Relaxed structures from a DFT study of SiC adsorbed on Si-terminated tetragonal MoSi2(112)

They can include metastable forms and reference structures, such as a clean host or a free molecule. Learned potentials proposed many of the starting structures, and made any amorphous part.

A slab (CMo24Si61), relaxed in rev-vdW-DF2 with the first 48 atoms held:
86
Lattice="12.8556 0 0 -3.222 9.6417 0 0 0 22.5" pbc="T T F"
Si 3.178 3.18 6
Si 9.606 3.18 6
Si -0.039 6.394 6
Si 6.389 6.394 6
Si 3.172 9.608 6
Si 9.6 9.608 6
Si 5.609 2.397 6.673
Si 12.036 2.397 6.673
Si 2.392 5.611 6.673
Si 8.82 5.611 6.673
Si -0.825 8.825 6.673
Si 5.603 8.825 6.673
Mo 1.581 1.583 7.321
Mo 8.009 1.583 7.321
Mo 4.793 4.797 7.321
Mo 11.22 4.797 7.321
Mo 1.576 8.011 7.321
Mo 8.004 8.011 7.321
Si 3.982 0.769 7.968
Si 10.41 0.769 7.968
Si 0.765 3.983 7.968
Si 7.193 3.983 7.968
Si 3.977 7.197 7.968
Si 10.404 7.197 7.968
Si 3.196 3.199 8.641
Si 9.624 3.199 8.641
Si -0.02 6.413 8.641
Si 6.407 6.413 8.641
Si 3.191 9.627 8.641
Si 9.619 9.627 8.641
Mo 5.597 2.385 9.289
Mo 12.024 2.385 9.289
Mo 2.38 5.599 9.289
Mo 8.808 5.599 9.289
Mo -0.836 8.813 9.289
Mo 5.591 8.813 9.289
Si 1.57 1.571 9.937
Si 7.997 1.571 9.937
Si 4.781 4.785 9.937
Si 11.209 4.785 9.937
Si 1.564 7.999 9.937
Si 7.992 7.999 9.937
Si 4 0.787 10.609
Si 10.428 0.787 10.609
Si 0.784 4.001 10.609
Si 7.212 4.001 10.609
Si 3.995 7.215 10.609
Si 10.423 7.215 10.609
Mo 3.185 3.194 11.274
Mo 9.627 3.182 11.278
Mo -0.03 6.403 11.263
Mo 6.405 6.427 11.316
Mo 3.176 9.611 11.263
Mo 9.605 9.62 11.27
Si -0.819 8.831 11.848
Si 5.61 2.39 11.892
Si 12.02 2.398 11.854
Si 2.402 5.603 11.857
Si 8.816 5.614 11.901
Si 5.608 8.824 11.862
Si 11.238 4.803 12.618
Si 1.568 1.58 12.719
Si 7.981 1.595 12.653
Si 4.774 4.779 12.71
Si 1.555 8.023 12.72
Si 8.004 8.032 12.703
Mo 7.244 4.008 13.085
Mo 4.012 0.807 13.18
Mo 10.437 0.82 13.194
Mo 0.789 4.029 13.19
Mo -2.412 7.243 13.162
Mo 4.001 7.242 13.187
Si 6.342 0.048 13.866
Si 3.131 3.214 13.874
Si -0.113 6.413 13.86
Si 9.585 9.598 13.866
Si 6.23 6.378 13.965
Si 9.466 3.135 14.061
Si -0.735 2.4 14.324
Si 2.231 5.904 14.334
Si -0.851 8.965 14.324
Si 5.422 9.123 14.333
Si 9.078 5.512 14.412
Si 5.44 2.683 14.474
C 7.301 5.304 14.983
Si 7.324 3.573 15.761

A slab (CMo24Si61), relaxed in rev-vdW-DF2 with the first 48 atoms held:
86
Lattice="12.8556 0 0 -3.222 9.6417 0 0 0 22.5" pbc="T T F"
Si 3.178 3.18 6
Si 9.606 3.18 6
Si -0.039 6.394 6
Si 6.389 6.394 6
Si 3.172 9.608 6
Si 9.6 9.608 6
Si 5.609 2.397 6.673
Si 12.036 2.397 6.673
Si 2.392 5.611 6.673
Si 8.82 5.611 6.673
Si -0.825 8.825 6.673
Si 5.603 8.825 6.673
Mo 1.581 1.583 7.321
Mo 8.009 1.583 7.321
Mo 4.793 4.797 7.321
Mo 11.22 4.797 7.321
Mo 1.576 8.011 7.321
Mo 8.004 8.011 7.321
Si 3.982 0.769 7.968
Si 10.41 0.769 7.968
Si 0.765 3.983 7.968
Si 7.193 3.983 7.968
Si 3.977 7.197 7.968
Si 10.404 7.197 7.968
Si 3.196 3.199 8.641
Si 9.624 3.199 8.641
Si -0.02 6.413 8.641
Si 6.407 6.413 8.641
Si 3.191 9.627 8.641
Si 9.619 9.627 8.641
Mo 5.597 2.385 9.289
Mo 12.024 2.385 9.289
Mo 2.38 5.599 9.289
Mo 8.808 5.599 9.289
Mo -0.836 8.813 9.289
Mo 5.591 8.813 9.289
Si 1.57 1.571 9.937
Si 7.997 1.571 9.937
Si 4.781 4.785 9.937
Si 11.209 4.785 9.937
Si 1.564 7.999 9.937
Si 7.992 7.999 9.937
Si 4 0.787 10.609
Si 10.428 0.787 10.609
Si 0.784 4.001 10.609
Si 7.212 4.001 10.609
Si 3.995 7.215 10.609
Si 10.423 7.215 10.609
Mo 3.181 3.186 11.261
Mo 9.638 3.192 11.316
Mo -0.026 6.396 11.264
Mo 6.39 6.413 11.281
Mo 3.187 9.618 11.279
Mo 9.61 9.615 11.265
Si 5.596 2.402 11.89
Si 12.036 2.401 11.858
Si 2.388 5.613 11.85
Si 8.823 5.604 11.896
Si -0.814 8.829 11.85
Si 5.591 8.825 11.854
Si 8.026 8.015 12.601
Si 1.602 1.559 12.724
Si 7.985 1.567 12.703
Si 4.8 4.776 12.655
Si 11.237 4.804 12.708
Si 1.589 7.983 12.742
Mo 7.225 4.034 13.086
Mo 4.021 0.802 13.178
Mo 10.458 0.773 13.192
Mo 0.808 4.01 13.172
Mo -2.408 7.235 13.163
Mo 4.036 7.233 13.212
Si 3.249 3.142 13.863
Si -0.011 6.342 13.862
Si 9.641 9.531 13.866
Si 3.198 9.576 13.878
Si 9.603 3.007 13.966
Si 6.352 6.202 14.109
Si -0.51 2.219 14.322
Si 2.633 5.475 14.327
Si -0.6 8.715 14.319
Si 5.832 8.693 14.311
Si 8.757 5.842 14.411
Si 5.885 2.243 14.468
C 8.525 4.072 14.986
Si 6.796 4.099 15.771

A slab (CMo24Si61), relaxed in rev-vdW-DF2 with the first 48 atoms held:
86
Lattice="12.8556 0 0 -3.222 9.6417 0 0 0 22.5" pbc="T T F"
Si 3.178 3.18 6
Si 9.606 3.18 6
Si -0.039 6.394 6
Si 6.389 6.394 6
Si 3.172 9.608 6
Si 9.6 9.608 6
Si 5.609 2.397 6.673
Si 12.036 2.397 6.673
Si 2.392 5.611 6.673
Si 8.82 5.611 6.673
Si -0.825 8.825 6.673
Si 5.603 8.825 6.673
Mo 1.581 1.583 7.321
Mo 8.009 1.583 7.321
Mo 4.793 4.797 7.321
Mo 11.22 4.797 7.321
Mo 1.576 8.011 7.321
Mo 8.004 8.011 7.321
Si 3.982 0.769 7.968
Si 10.41 0.769 7.968
Si 0.765 3.983 7.968
Si 7.193 3.983 7.968
Si 3.977 7.197 7.968
Si 10.404 7.197 7.968
Si 3.196 3.199 8.641
Si 9.624 3.199 8.641
Si -0.02 6.413 8.641
Si 6.407 6.413 8.641
Si 3.191 9.627 8.641
Si 9.619 9.627 8.641
Mo 5.597 2.385 9.289
Mo 12.024 2.385 9.289
Mo 2.38 5.599 9.289
Mo 8.808 5.599 9.289
Mo -0.836 8.813 9.289
Mo 5.591 8.813 9.289
Si 1.57 1.571 9.937
Si 7.997 1.571 9.937
Si 4.781 4.785 9.937
Si 11.209 4.785 9.937
Si 1.564 7.999 9.937
Si 7.992 7.999 9.937
Si 4 0.787 10.609
Si 10.428 0.787 10.609
Si 0.784 4.001 10.609
Si 7.212 4.001 10.609
Si 3.995 7.215 10.609
Si 10.423 7.215 10.609
Mo 3.188 3.198 11.28
Mo 9.609 3.196 11.272
Mo -0.03 6.4 11.273
Mo 6.411 6.413 11.287
Mo 3.184 9.621 11.266
Mo 9.615 9.616 11.285
Si 5.624 2.388 11.856
Si 12.038 2.387 11.906
Si 2.39 5.608 11.854
Si 8.805 5.622 11.865
Si -0.821 8.833 11.863
Si 5.61 8.809 11.862
Si 11.217 4.799 12.639
Si 1.59 1.602 12.717
Si 7.995 1.605 12.684
Si 4.789 4.808 12.711
Si 1.58 7.998 12.666
Si 8.017 8.027 12.708
Mo 10.419 0.815 13.132
Mo 4.025 0.812 13.156
Mo 0.781 4.016 13.198
Mo 7.254 4.024 13.195
Mo -2.401 7.21 13.163
Mo 4.013 7.244 13.186
Si 6.279 0.003 13.854
Si 3.146 3.212 13.88
Si 9.628 3.168 13.883
Si -0.044 6.374 13.872
Si 6.36 6.412 13.88
Si -2.949 9.546 13.896
Si 5.493 2.634 14.342
Si 2.413 5.701 14.332
Si 9.031 5.529 14.354
Si -0.578 8.727 14.38
Si 5.297 9.221 14.359
Si 11.938 2.539 14.522
C 11.796 0.709 14.896
Si 7.45 8.911 15.342

A slab (CMo24Si61), relaxed in rev-vdW-DF2 with the first 48 atoms held:
86
Lattice="12.8556 0 0 -3.222 9.6417 0 0 0 22.5" pbc="T T F"
Si 3.178 3.18 6
Si 9.606 3.18 6
Si -0.039 6.394 6
Si 6.389 6.394 6
Si 3.172 9.608 6
Si 9.6 9.608 6
Si 5.609 2.397 6.673
Si 12.036 2.397 6.673
Si 2.392 5.611 6.673
Si 8.82 5.611 6.673
Si -0.825 8.825 6.673
Si 5.603 8.825 6.673
Mo 1.581 1.583 7.321
Mo 8.009 1.583 7.321
Mo 4.793 4.797 7.321
Mo 11.22 4.797 7.321
Mo 1.576 8.011 7.321
Mo 8.004 8.011 7.321
Si 3.982 0.769 7.968
Si 10.41 0.769 7.968
Si 0.765 3.983 7.968
Si 7.193 3.983 7.968
Si 3.977 7.197 7.968
Si 10.404 7.197 7.968
Si 3.196 3.199 8.641
Si 9.624 3.199 8.641
Si -0.02 6.413 8.641
Si 6.407 6.413 8.641
Si 3.191 9.627 8.641
Si 9.619 9.627 8.641
Mo 5.597 2.385 9.289
Mo 12.024 2.385 9.289
Mo 2.38 5.599 9.289
Mo 8.808 5.599 9.289
Mo -0.836 8.813 9.289
Mo 5.591 8.813 9.289
Si 1.57 1.571 9.937
Si 7.997 1.571 9.937
Si 4.781 4.785 9.937
Si 11.209 4.785 9.937
Si 1.564 7.999 9.937
Si 7.992 7.999 9.937
Si 4 0.787 10.609
Si 10.428 0.787 10.609
Si 0.784 4.001 10.609
Si 7.212 4.001 10.609
Si 3.995 7.215 10.609
Si 10.423 7.215 10.609
Mo 3.19 3.193 11.239
Mo 9.623 3.192 11.241
Mo 9.604 9.634 11.248
Mo 6.403 0.005 11.283
Mo -0.029 6.401 11.294
Mo 6.417 6.407 11.303
Si 5.573 2.409 11.85
Si 12.035 2.436 11.844
Si 8.864 5.544 11.858
Si 2.417 5.59 11.88
Si -0.852 8.806 11.86
Si 5.593 8.793 11.959
Si 8.028 1.62 12.594
Si 4.787 4.877 12.619
Si 7.983 8.149 12.578
Si 1.541 1.564 12.687
Si 1.569 8.002 12.679
Si 11.168 4.798 12.85
Mo 10.435 0.871 13.137
Mo 4.004 0.776 13.18
Mo 7.183 3.933 13.169
Mo 0.847 4.002 13.186
Mo 3.969 7.257 13.163
Mo 10.378 7.254 13.165
Si 3.188 3.104 13.821
Si 12.749 0.014 13.863
Si 9.525 3.232 13.881
Si -0.149 6.456 13.879
Si 3.139 9.557 13.871
Si 7.976 6.199 14.05
Si 5.656 2.367 14.329
Si 12 2.556 14.309
Si -0.968 9.031 14.329
C 4.828 4.089 14.42
Si 2.181 5.888 14.373
Si 5.465 9.271 14.485
Si 5.913 7.095 15.008
Si 4.284 5.548 15.483

A slab (CMo24Si61), relaxed in rev-vdW-DF2 with the first 48 atoms held:
86
Lattice="12.8556 0 0 -3.222 9.6417 0 0 0 22.5" pbc="T T F"
Si 3.178 3.18 6
Si 9.606 3.18 6
Si -0.039 6.394 6
Si 6.389 6.394 6
Si 3.172 9.608 6
Si 9.6 9.608 6
Si 5.609 2.397 6.673
Si 12.036 2.397 6.673
Si 2.392 5.611 6.673
Si 8.82 5.611 6.673
Si -0.825 8.825 6.673
Si 5.603 8.825 6.673
Mo 1.581 1.583 7.321
Mo 8.009 1.583 7.321
Mo 4.793 4.797 7.321
Mo 11.22 4.797 7.321
Mo 1.576 8.011 7.321
Mo 8.004 8.011 7.321
Si 3.982 0.769 7.968
Si 10.41 0.769 7.968
Si 0.765 3.983 7.968
Si 7.193 3.983 7.968
Si 3.977 7.197 7.968
Si 10.404 7.197 7.968
Si 3.196 3.199 8.641
Si 9.624 3.199 8.641
Si -0.02 6.413 8.641
Si 6.407 6.413 8.641
Si 3.191 9.627 8.641
Si 9.619 9.627 8.641
Mo 5.597 2.385 9.289
Mo 12.024 2.385 9.289
Mo 2.38 5.599 9.289
Mo 8.808 5.599 9.289
Mo -0.836 8.813 9.289
Mo 5.591 8.813 9.289
Si 1.57 1.571 9.937
Si 7.997 1.571 9.937
Si 4.781 4.785 9.937
Si 11.209 4.785 9.937
Si 1.564 7.999 9.937
Si 7.992 7.999 9.937
Si 4 0.787 10.609
Si 10.428 0.787 10.609
Si 0.784 4.001 10.609
Si 7.212 4.001 10.609
Si 3.995 7.215 10.609
Si 10.423 7.215 10.609
Mo 3.18 3.187 11.262
Mo 9.614 3.191 11.286
Mo -0.028 6.411 11.277
Mo 6.401 6.401 11.267
Mo 3.195 9.624 11.283
Mo 9.622 9.623 11.271
Si 5.624 2.382 11.863
Si 12.028 2.401 11.909
Si 2.393 5.601 11.852
Si 8.822 5.618 11.864
Si -0.821 8.835 11.851
Si 5.584 8.832 11.858
Si 1.608 1.586 12.65
Si 8.018 1.586 12.717
Si 4.754 4.786 12.701
Si 11.234 4.822 12.724
Si 1.575 8.011 12.714
Si 8.016 8.014 12.651
Mo 10.461 0.76 13.14
Mo 4.028 0.818 13.181
Mo 0.782 4.014 13.196
Mo 7.223 4.016 13.164
Mo 4.032 7.229 13.193
Mo -2.429 7.277 13.159
Si 6.42 6.296 13.845
Si 3.113 3.206 13.867
Si 9.575 3.452 13.886
Si -0.055 6.42 13.886
Si 3.163 9.577 13.877
Si 9.629 9.626 13.878
Si 2.344 5.759 14.325
Si -0.766 8.874 14.335
Si 5.451 2.676 14.351
Si 8.863 5.746 14.392
Si 5.959 8.547 14.356
Si -0.651 2.273 14.518
C 10.374 2.135 14.905
Si 8.91 1.055 15.353
